Relaxed structures from a DFT study of the reaction O-Hf(NEt2)3* + H → O-Hf(NEt2)2(NEtCHMe)* + H2 (hydrogen abstraction by a radical; following O-H* + Hf(NEt2)4 → O-Hf(NEt2)3* + HNEt2; the grafted Hf is bonded to one O and one OH of the surface) on α-cristobalite SiO2(101) with 4.9 single silanols per nm²

They can include metastable forms and reference structures, such as a clean host or a free molecule. Learned potentials proposed many of the starting structures, and made any amorphous part.

A slab (C12H44HfN3O64Si32, net moment 1 μB), relaxed in r2SCAN+rVV10 with the first 40 atoms held:
156
Lattice="12.8567 0 0 -2.0524 12.6918 0 0 0 27.5" pbc="T T F"
H 7.08 2.814 6
H 3.353 5.987 6
H -0.375 9.16 6
H 8.755 12.333 6
H 1.73 0.184 6.474
H 10.859 3.357 6.474
H 7.132 6.53 6.474
H 3.405 9.703 6.474
O 5.86 1.102 7.332
O 2.133 4.275 7.332
O 11.262 7.448 7.332
O 7.535 10.621 7.332
Si 6.589 2.542 7.355
Si 2.862 5.715 7.355
Si -0.866 8.888 7.355
Si 8.264 12.061 7.355
Si 2.254 0.294 7.843
O 9.266 0.518 7.774
Si 11.383 3.467 7.843
O 5.539 3.691 7.774
Si 7.656 6.64 7.843
O 1.812 6.864 7.774
Si 3.929 9.813 7.843
O 10.942 10.037 7.774
O 0 2.816 7.898
O 9.129 5.989 7.898
O 5.402 9.162 7.898
O 1.675 12.335 7.898
Si 5.232 0.017 8.345
O 2.383 1.84 8.29
Si 1.505 3.19 8.345
O 11.512 5.013 8.29
Si 10.634 6.363 8.345
O 7.785 8.186 8.29
Si 6.907 9.536 8.345
O 4.058 11.358 8.29
O 7.806 2.577 8.414
O 4.078 5.75 8.414
O 0.351 8.923 8.414
O 9.48 12.096 8.414
Si 9.107 1.719 8.853
O 10.407 2.676 8.865
Si 5.379 4.893 8.853
O 6.68 5.85 8.863
Si 1.651 8.064 8.851
O 2.952 9.021 8.863
Si 10.781 11.237 8.853
O -0.777 12.196 8.863
O 5.213 0.681 9.813
O 1.524 3.825 9.827
O 10.649 7 9.827
O 6.921 10.189 9.823
O 1.465 7.465 10.339
O 10.595 10.653 10.347
O 8.932 1.143 10.356
O 5.204 4.324 10.355
O 5.469 8.516 11.22
O 1.7 11.73 11.246
Si 4.535 0.452 11.258
O 0.053 2.183 11.257
Si 0.85 3.595 11.27
O 9.191 5.344 11.255
Si 9.978 6.761 11.269
Si 6.256 9.928 11.264
O 3.554 1.672 11.636
O -0.164 4.814 11.588
O 8.958 7.968 11.602
O 5.225 11.12 11.629
Si 9.403 1.357 11.892
Si 5.663 4.548 11.892
Si 1.934 7.712 11.87
Si 11.079 10.864 11.88
O 3.405 7.098 12.139
O -0.314 10.247 12.135
O 10.868 0.752 12.174
O 7.128 3.927 12.168
O 2.061 9.282 12.192
O -1.666 12.435 12.237
O 5.748 0.469 12.333
O 9.501 2.921 12.272
O 5.794 6.116 12.256
Si 12.424 1.122 12.389
O 1.99 3.618 12.414
Si 8.677 4.304 12.393
O 11.135 6.786 12.4
Si 4.95 7.485 12.368
O 7.413 9.956 12.392
Si 1.235 10.663 12.39
Si -0.387 5.935 12.739
Si 8.74 9.098 12.745
Si 4.996 12.296 12.706
O 8.338 0.565 12.829
Si 3.329 2.787 12.803
O 4.597 3.797 12.84
O 0.877 6.939 12.825
O 10.009 10.091 12.822
O 5.175 8.189 13.821
O 1.551 11.286 13.824
O -0.181 1.774 13.862
O 8.917 4.973 13.861
H 0.735 1.756 14.177
O 3.02 2.131 14.238
H 9.832 4.95 14.177
O -0.728 5.215 14.162
H 6.079 8.171 14.166
O 8.393 8.391 14.172
O 4.603 11.645 14.174
H 6.12 1.61 14.259
H 8.786 7.53 14.349
H -0.291 4.378 14.352
H 4.922 10.754 14.381
H 2.707 8.253 14.694
H 3.731 1.678 14.803
H -0.833 10.654 14.785
H 10.68 11.734 15.179
C 6.017 1.861 15.315
H 5.705 2.915 15.324
H 8.109 2.35 15.416
Hf 2.495 11.686 15.529
H 1.935 0.231 15.569
C -1.337 11.175 15.599
C 2.332 8.323 15.725
H 1.409 8.919 15.689
N 4.923 1.05 15.883
H 6.393 10.612 15.887
H 7.744 0.721 15.984
C 7.386 1.753 15.978
H 2.056 7.316 16.038
H 11.12 10.424 16.278
C -0.361 12.127 16.286
N 3.64 10.255 16.516
C 3.343 8.92 16.63
N 0.89 11.519 16.747
H 6.138 9.122 16.805
C 6.125 10.211 16.867
H 7.377 2.125 17.002
H 4.449 2.752 17.023
H 3.293 1.436 17.149
C 4.363 1.66 17.109
H -0.853 12.631 17.132
H 3.99 8.292 17.232
C 4.764 10.717 17.335
H 4.769 11.813 17.338
H 6.907 10.519 17.564
H -0.015 9.063 17.661
C 0.849 11.005 18.109
H -1.178 10.222 18.323
C 4.992 1.202 18.421
C -0.146 9.877 18.376
H 4.598 10.408 18.377
H 1.851 10.644 18.355
H 4.89 0.122 18.54
H 6.051 1.451 18.481
H 0.629 11.833 18.804
H 4.487 1.676 19.267
H 0.016 9.479 19.381

A slab (C12H44HfN3O64Si32, net moment 1 μB), relaxed in r2SCAN+rVV10 with the first 40 atoms held:
156
Lattice="12.8567 0 0 -2.0524 12.6918 0 0 0 27.5" pbc="T T F"
H 7.08 2.814 6
H 3.353 5.987 6
H -0.375 9.16 6
H 8.755 12.333 6
H 1.73 0.184 6.474
H 10.859 3.357 6.474
H 7.132 6.53 6.474
H 3.405 9.703 6.474
O 5.86 1.102 7.332
O 2.133 4.275 7.332
O 11.262 7.448 7.332
O 7.535 10.621 7.332
Si 6.589 2.542 7.355
Si 2.862 5.715 7.355
Si -0.866 8.888 7.355
Si 8.264 12.061 7.355
Si 2.254 0.294 7.843
O 9.266 0.518 7.774
Si 11.383 3.467 7.843
O 5.539 3.691 7.774
Si 7.656 6.64 7.843
O 1.812 6.864 7.774
Si 3.929 9.813 7.843
O 10.942 10.037 7.774
O 0 2.816 7.898
O 9.129 5.989 7.898
O 5.402 9.162 7.898
O 1.675 12.335 7.898
Si 5.232 0.017 8.345
O 2.383 1.84 8.29
Si 1.505 3.19 8.345
O 11.512 5.013 8.29
Si 10.634 6.363 8.345
O 7.785 8.186 8.29
Si 6.907 9.536 8.345
O 4.058 11.358 8.29
O 7.806 2.577 8.414
O 4.078 5.75 8.414
O 0.351 8.923 8.414
O 9.48 12.096 8.414
Si 9.107 1.719 8.853
O 10.407 2.676 8.865
Si 5.379 4.893 8.853
O 6.68 5.85 8.863
Si 1.651 8.063 8.85
O 2.952 9.021 8.863
Si 10.782 11.238 8.853
O -0.777 12.197 8.863
O 5.214 0.684 9.812
O 1.521 3.826 9.826
O 10.65 7.001 9.826
O 6.917 10.188 9.823
O 1.466 7.455 10.334
O 10.6 10.658 10.35
O 8.933 1.143 10.356
O 5.204 4.322 10.354
O 5.463 8.521 11.226
O 1.694 11.736 11.236
Si 4.533 0.456 11.256
O 0.054 2.185 11.263
Si 0.847 3.599 11.27
O 9.189 5.347 11.253
Si 9.976 6.764 11.267
Si 6.252 9.932 11.266
O 3.553 1.677 11.634
O -0.168 4.817 11.588
O 8.956 7.971 11.597
O 5.226 11.126 11.634
Si 9.402 1.361 11.893
Si 5.663 4.549 11.89
Si 1.934 7.709 11.864
Si 11.081 10.867 11.885
O 3.403 7.096 12.143
O -0.312 10.254 12.148
O 10.866 0.755 12.178
O 7.127 3.928 12.169
O 2.06 9.282 12.169
O 5.744 0.472 12.334
O 9.502 2.925 12.269
O 5.795 6.118 12.25
O -1.669 12.437 12.251
Si 12.422 1.126 12.396
O 1.99 3.628 12.409
Si 8.676 4.306 12.391
O 11.132 6.789 12.399
Si 4.948 7.485 12.37
O 7.412 9.957 12.393
Si 1.242 10.664 12.383
Si -0.389 5.938 12.738
Si 8.739 9.098 12.742
Si 4.993 12.303 12.71
O 8.335 0.573 12.83
Si 3.326 2.794 12.8
O 4.597 3.8 12.84
O 0.874 6.944 12.823
O 10.008 10.091 12.821
O 5.174 8.18 13.827
O 1.586 11.282 13.809
O -0.186 1.779 13.869
O 8.917 4.977 13.859
H 0.73 1.769 14.184
O 3.008 2.139 14.234
H 9.832 4.955 14.174
O -0.728 5.219 14.162
H 6.079 8.164 14.167
O 8.394 8.387 14.168
O 4.602 11.66 14.181
H 6.124 1.613 14.282
H -0.294 4.38 14.35
H 8.781 7.521 14.338
H 4.943 10.783 14.405
H 2.633 8.531 14.651
H 3.717 1.694 14.809
H -1.021 10.36 15.027
H 10.576 11.591 15.204
H -0.101 12.69 15.209
C 5.998 1.883 15.33
H 5.684 2.937 15.313
H 8.085 2.382 15.479
Hf 2.475 11.718 15.538
C 2.36 8.383 15.706
C -1.445 11.101 15.708
H 1.369 8.842 15.84
N 4.896 1.08 15.892
H 2.253 7.311 15.865
C 7.349 1.789 16.028
H 6.372 10.798 15.993
H 7.708 0.757 16.057
C -0.39 12.126 16.104
C 3.378 8.967 16.611
N 3.621 10.316 16.562
H 11.011 10.575 16.576
N 0.823 11.547 16.684
H 1.222 0.174 16.789
H 6.148 9.254 16.829
C 6.103 10.337 16.947
H 7.311 2.173 17.048
H 4.463 2.781 17.048
H 3.253 1.509 17.126
C 4.331 1.692 17.113
H 4.025 8.34 17.213
C 4.72 10.781 17.415
H 4.689 11.875 17.46
H 0.02 9.877 17.697
H 6.864 10.631 17.672
C 0.603 10.787 17.907
H 1.578 10.442 18.261
C 4.912 1.188 18.43
H 4.549 10.426 18.441
H 4.742 0.113 18.536
H 5.983 1.372 18.506
H -1.129 11.807 18.756
C -0.098 11.566 19.017
H 0.424 12.5 19.23
H 4.424 1.684 19.274
H -0.122 10.97 19.932

A slab (C12H44HfN3O64Si32, net moment 1 μB), relaxed in r2SCAN+rVV10 with the first 40 atoms held:
156
Lattice="12.8567 0 0 -2.0524 12.6918 0 0 0 27.5" pbc="T T F"
H 7.08 2.814 6
H 3.353 5.987 6
H -0.375 9.16 6
H 8.755 12.333 6
H 1.73 0.184 6.474
H 10.859 3.357 6.474
H 7.132 6.53 6.474
H 3.405 9.703 6.474
O 5.86 1.102 7.332
O 2.133 4.275 7.332
O 11.262 7.448 7.332
O 7.535 10.621 7.332
Si 6.589 2.542 7.355
Si 2.862 5.715 7.355
Si -0.866 8.888 7.355
Si 8.264 12.061 7.355
Si 2.254 0.294 7.843
O 9.266 0.518 7.774
Si 11.383 3.467 7.843
O 5.539 3.691 7.774
Si 7.656 6.64 7.843
O 1.812 6.864 7.774
Si 3.929 9.813 7.843
O 10.942 10.037 7.774
O 0 2.816 7.898
O 9.129 5.989 7.898
O 5.402 9.162 7.898
O 1.675 12.335 7.898
Si 5.232 0.017 8.345
O 2.383 1.84 8.29
Si 1.505 3.19 8.345
O 11.512 5.013 8.29
Si 10.634 6.363 8.345
O 7.785 8.186 8.29
Si 6.907 9.536 8.345
O 4.058 11.358 8.29
O 7.806 2.577 8.414
O 4.078 5.75 8.414
O 0.351 8.923 8.414
O 9.48 12.096 8.414
Si 9.107 1.72 8.853
O 10.407 2.677 8.864
Si 5.378 4.891 8.85
O 6.679 5.85 8.863
Si 1.651 8.063 8.851
O 2.952 9.021 8.863
Si 10.782 11.238 8.854
O -0.777 12.197 8.863
O 5.215 0.694 9.807
O 1.524 3.83 9.824
O 10.655 7.003 9.825
O 6.901 10.182 9.828
O 5.204 4.296 10.341
O 1.47 7.455 10.336
O 8.939 1.146 10.357
O 10.599 10.661 10.352
Si 4.537 0.452 11.249
O 9.178 5.358 11.242
O 1.707 11.727 11.21
O 0.062 2.183 11.257
Si 0.851 3.599 11.267
Si 9.977 6.768 11.263
O 5.459 8.539 11.272
Si 6.254 9.946 11.286
O 3.546 1.662 11.641
O -0.166 4.815 11.586
O 8.965 7.981 11.593
O 5.245 11.15 11.667
Si 9.414 1.375 11.89
Si 5.666 4.533 11.874
Si 1.937 7.706 11.867
Si 11.088 10.869 11.886
O -0.303 10.258 12.14
O 10.875 0.763 12.178
O 7.131 3.915 12.16
O 5.798 6.105 12.203
O 3.401 7.086 12.153
O 2.064 9.279 12.174
O 5.744 0.469 12.328
O 9.522 2.943 12.254
O -1.662 12.438 12.255
Si 12.431 1.129 12.396
O 1.994 3.628 12.407
Si 8.676 4.311 12.379
O 11.13 6.783 12.399
Si 4.95 7.466 12.383
O 7.431 9.97 12.395
Si 1.251 10.668 12.365
Si -0.389 5.935 12.736
Si 8.75 9.102 12.744
Si 5.005 12.332 12.738
O 8.347 0.605 12.839
Si 3.326 2.788 12.798
O 4.599 3.792 12.83
O 0.871 6.945 12.823
O 10.024 10.09 12.83
O 8.912 4.986 13.847
O 1.598 11.312 13.782
O -0.172 1.788 13.866
O 5.176 8.078 13.871
H 6.095 8.199 14.146
H 6.077 1.685 14.227
H 0.746 1.781 14.176
O 2.998 2.146 14.237
H 9.825 4.962 14.165
O -0.723 5.213 14.16
O 8.404 8.381 14.165
O 4.598 11.762 14.222
H -0.307 4.361 14.332
H 8.758 7.497 14.31
H 2.595 8.723 14.613
H 3.698 1.696 14.813
H 5.224 11.296 14.83
H -0.961 10.316 15.07
H -0.07 12.655 15.233
C 5.953 1.956 15.275
H 5.553 2.98 15.26
H 10.62 11.522 15.29
H 7.984 2.648 15.372
Hf 2.525 11.717 15.494
H 2.128 7.45 15.736
C 2.332 8.518 15.653
C -1.377 11.047 15.767
N 4.936 1.071 15.873
C 7.322 1.991 15.942
H 1.409 9.052 15.893
H 7.78 1 15.97
C -0.329 12.09 16.136
H 4.357 8.33 16.278
N 3.787 10.345 16.465
C 3.481 8.916 16.561
H 11.115 10.51 16.645
N 0.906 11.532 16.691
H 1.288 0.135 16.827
C 5.063 10.74 16.812
H 6.302 8.966 16.948
H 7.27 2.38 16.959
H 5.181 11.812 16.959
H 3.373 1.427 17.238
C 4.448 1.611 17.162
H 4.583 2.701 17.157
C 6.037 9.858 17.522
H 3.245 8.661 17.604
H 6.958 10.408 17.71
H 0.161 9.878 17.776
C 0.735 10.804 17.94
H 1.728 10.489 18.273
C 5.127 1.019 18.394
H 6.202 1.195 18.39
H 2.912 12.631 18.44
H 5.656 9.505 18.491
H -0.981 11.823 18.82
C 0.061 11.6 19.053
H 0.579 12.545 19.227
H 4.714 1.457 19.307
H 0.074 11.026 19.982
